Relaxed point defects in Zr2TiN (Immm)

Each is one defect in a periodic cell, named by the atoms that it adds and removes. Nearby atoms may have rearranged, and its site needn't be the most stable one. Unless it was free, the lattice is the bulk crystal's, which may come from another functional.

Ru in place of one Zr atom (N15RuTi15Zr29), relaxed in r2SCAN:
60
Lattice="0 0 -9.9653 -8.3156 -6.1255 4.9826 -8.3156 6.1255 -4.9826" pbc="T T T"
Zr -9.953 4.196 -13.369
Zr -6.679 4.196 -13.369
Zr -8.316 2.037 -11.505
Zr -11.635 2.068 -11.491
Zr -4.996 2.068 -11.491
Ti -9.916 4.105 -10.053
Ti -6.715 4.105 -10.053
Ti -9.976 0 -9.963
Ti -6.655 0 -9.963
N -9.976 2.052 -9.96
N -6.655 2.052 -9.96
N -13.315 2.041 -9.943
N -3.316 2.041 -9.943
Zr -11.639 2.06 -8.441
Zr -8.316 2.083 -8.445
Zr -4.993 2.06 -8.441
Ru 0 0 -6.647
Zr -9.978 -4.099 -6.488
Zr -6.653 -4.099 -6.488
Zr -13.304 0 -6.49
Zr -9.983 0 -6.5
Zr -6.648 0 -6.5
Zr -3.327 0 -6.49
Zr -9.978 4.099 -6.488
Zr -6.653 4.099 -6.488
N -8.316 -4.096 -4.954
Ti -8.316 -2.055 -4.956
Ti -11.619 -2.047 -4.963
Ti -5.012 -2.047 -4.963
N -14.99 0 -5.007
N -11.64 0 -4.971
N -8.316 0 -4.993
N -4.991 0 -4.971
N -1.641 0 -5.007
Ti -11.619 2.047 -4.963
Ti -5.012 2.047 -4.963
Ti -8.316 2.055 -4.956
N -8.316 4.096 -4.954
Zr 0 0 -3.518
Zr -9.953 -4.196 -3.404
Zr -6.679 -4.196 -3.404
Zr -13.297 0 -3.449
Zr -9.971 0 -3.449
Zr -6.66 0 -3.449
Zr -3.334 0 -3.449
Zr -11.635 -2.068 -1.526
Zr -4.996 -2.068 -1.526
Zr -8.316 -2.037 -1.54
Ti -9.916 -4.105 -0.088
Ti -6.715 -4.105 -0.088
N -9.976 -2.052 0.005
N -6.655 -2.052 0.005
N -13.315 -2.041 0.022
N -3.316 -2.041 0.022
Ti -13.279 0 -0.016
Ti -3.352 0 -0.016
Ti 0 0 -0.018
Zr -11.639 -2.06 1.524
Zr -8.316 -2.083 1.52
Zr -4.993 -2.06 1.524

Ru in place of one Ti atom (N15RuTi14Zr30), relaxed in r2SCAN:
60
Lattice="0 0 -9.9653 -8.3156 -6.1255 4.9826 -8.3156 6.1255 -4.9826" pbc="T T T"
Zr -11.64 2.057 -11.487
Zr -8.316 2.062 -11.493
Zr -4.991 2.057 -11.487
N -13.319 2.04 -9.965
N -9.973 2.045 -9.965
N -6.658 2.045 -9.965
N -3.312 2.04 -9.965
Ti -9.984 4.09 -9.965
Ti -6.647 4.09 -9.965
Zr -11.64 2.057 -8.443
Zr -8.316 2.062 -8.438
Zr -4.991 2.057 -8.443
Zr -9.971 -4.168 -6.51
Zr -6.66 -4.168 -6.51
Zr -13.291 0 -6.498
Zr -9.966 0 -6.51
Zr -6.665 0 -6.51
Zr -3.341 0 -6.498
Zr 0 0 -6.495
Zr -9.971 4.168 -6.51
Zr -6.66 4.168 -6.51
N -8.316 -4.057 -4.983
Ti -8.316 -2.059 -4.983
Ti -11.626 -2.046 -4.983
Ti -5.005 -2.046 -4.983
N -14.958 0 -4.983
N -11.619 0 -4.983
N -8.316 0 -4.983
N -5.012 0 -4.983
N -1.674 0 -4.983
Ti -11.626 2.046 -4.983
Ti -5.005 2.046 -4.983
Ti -8.316 2.059 -4.983
N -8.316 4.057 -4.983
Zr -9.971 -4.168 -3.456
Zr -6.66 -4.168 -3.456
Zr -13.291 0 -3.467
Zr -9.966 0 -3.455
Zr -6.665 0 -3.455
Zr -3.341 0 -3.467
Zr 0 0 -3.47
Zr -9.971 4.168 -3.456
Zr -6.66 4.168 -3.456
Zr -11.64 -2.057 -1.522
Zr -8.316 -2.062 -1.528
Zr -4.991 -2.057 -1.522
Ti -9.984 -4.09 0
Ti -6.647 -4.09 0
N -13.319 -2.04 0
N -9.973 -2.045 0
N -6.658 -2.045 0
N -3.312 -2.04 0
Ti -13.238 0 0
Ti -9.964 0 0
Ti -6.667 0 0
Ti -3.393 0 0
Ru 0 0 0
Zr -11.64 -2.057 1.522
Zr -8.316 -2.062 1.528
Zr -4.991 -2.057 1.522

Ru in place of one N atom (N14RuTi15Zr30), relaxed in r2SCAN:
60
Lattice="0 0 -9.9653 -8.3156 -6.1255 4.9826 -8.3156 6.1255 -4.9826" pbc="T T T"
Zr -8.328 2.01 -11.494
Zr -4.968 2.01 -11.493
Zr -11.651 2.081 -11.466
Ti -10.012 0.002 -9.966
Ti -6.648 0.005 -9.962
N -13.331 2.049 -9.968
N -9.979 2.033 -9.956
N -6.649 1.956 -9.971
N -3.318 2.033 -9.956
Ti -6.648 3.921 -10.025
Ti -10.038 4.077 -9.957
Ti -13.298 0.002 -9.939
Zr -8.324 2.027 -8.441
Zr -4.973 2.027 -8.441
Zr -11.659 2.062 -8.44
Zr -13.138 -0.005 -6.556
Zr -0.159 -0.004 -6.557
Zr -6.648 4.21 -6.587
Zr -9.961 -4.044 -6.484
Zr -9.918 0.001 -6.532
Zr -6.648 0.001 -6.523
Zr -3.378 0.001 -6.532
Zr -9.962 4.048 -6.485
Ti -8.315 -6.124 -4.956
N -8.281 -4.076 -4.985
Ti -8.262 -2.052 -5.013
Ti -5.035 -2.052 -5.014
Ti -11.573 -2.049 -4.975
N -11.522 0.001 -5.009
N -8.287 0.002 -5.006
N -5.009 0.002 -5.006
N -1.774 0.001 -5.009
Ti -11.581 2.052 -4.982
Ti -8.263 2.056 -5.015
Ti -5.034 2.056 -5.016
N -8.284 4.08 -4.985
Ru -14.964 0.01 -4.685
Zr -9.953 -4.064 -3.458
Zr -9.885 0.005 -3.463
Zr -6.648 0.005 -3.48
Zr -3.412 0.005 -3.463
Zr -9.956 4.064 -3.46
Zr -6.648 -4.092 -3.443
Zr -6.648 4.093 -3.447
Zr -12.92 0.001 -3.284
Zr -0.377 0 -3.283
Zr -11.65 -2.077 -1.502
Zr -8.327 -1.998 -1.532
Zr -4.97 -1.998 -1.532
Ti -6.648 -3.906 -0.083
Ti -10.031 -4.074 0.002
N -13.328 -2.045 -0.003
N -9.977 -2.029 0.006
N -3.32 -2.029 0.006
N -6.648 -1.945 -0.005
Ti -3.284 0.002 -0.001
Zr -11.656 -2.061 1.523
Zr -8.322 -2.023 1.522
Zr -4.974 -2.023 1.522
Zr -6.648 -4.208 3.377
